Relaxed surfaces of CdGaSbTe (Pmn21)

Miller indices refer to the conventional cell with roughly a = 4.4 Å, b = 8.8 Å, c = 6.2 Å. A slab's termination, or an adsorbate's site, needn't be the most stable one. Unless it was free, the lattice is the bulk crystal's, which may come from another functional.

A (100) slab (10 Cd, 10 Ga, 10 Sb and 10 Te atoms), relaxed in r2SCAN+rVV10 with the first 16 atoms held:
40
Lattice="6.2751 0 0 0 8.8754 0 0 0 33.9724" pbc="T T F"
Te 1.351 1.183 13.721
Ga 0.011 3.463 13.721
Sb 1.681 5.467 13.721
Cd 6.239 7.612 13.721
Cd 3.101 1.264 15.898
Sb 4.818 3.408 15.898
Ga 3.148 5.412 15.898
Te 4.488 7.693 15.898
Te 1.351 1.183 18.075
Ga 0.011 3.463 18.075
Sb 1.681 5.467 18.075
Cd 6.239 7.612 18.075
Cd 3.101 1.264 20.252
Sb 4.818 3.408 20.252
Ga 3.148 5.412 20.252
Te 4.488 7.693 20.252
Te 4.56 7.631 6.729
Sb 5.109 3.456 6.836
Cd 3.582 1.28 7.555
Ga 3.583 5.388 7.636
Cd 6.159 7.598 9.056
Te 1.356 1.144 9.239
Ga 6.247 3.434 9.234
Sb 1.647 5.471 9.382
Te 4.556 7.692 11.435
Cd 3.077 1.24 11.496
Sb 4.833 3.39 11.496
Ga 3.172 5.425 11.545
Ga 0.034 3.451 22.428
Te 1.419 1.183 22.537
Sb 1.695 5.486 22.477
Cd 6.214 7.635 22.476
Sb 4.785 3.404 24.59
Ga 3.109 5.441 24.739
Te 4.493 7.732 24.734
Cd 3.021 1.277 24.916
Ga 0.445 3.487 26.337
Cd 0.445 7.595 26.418
Sb 1.971 5.42 27.136
Te 1.423 1.244 27.244
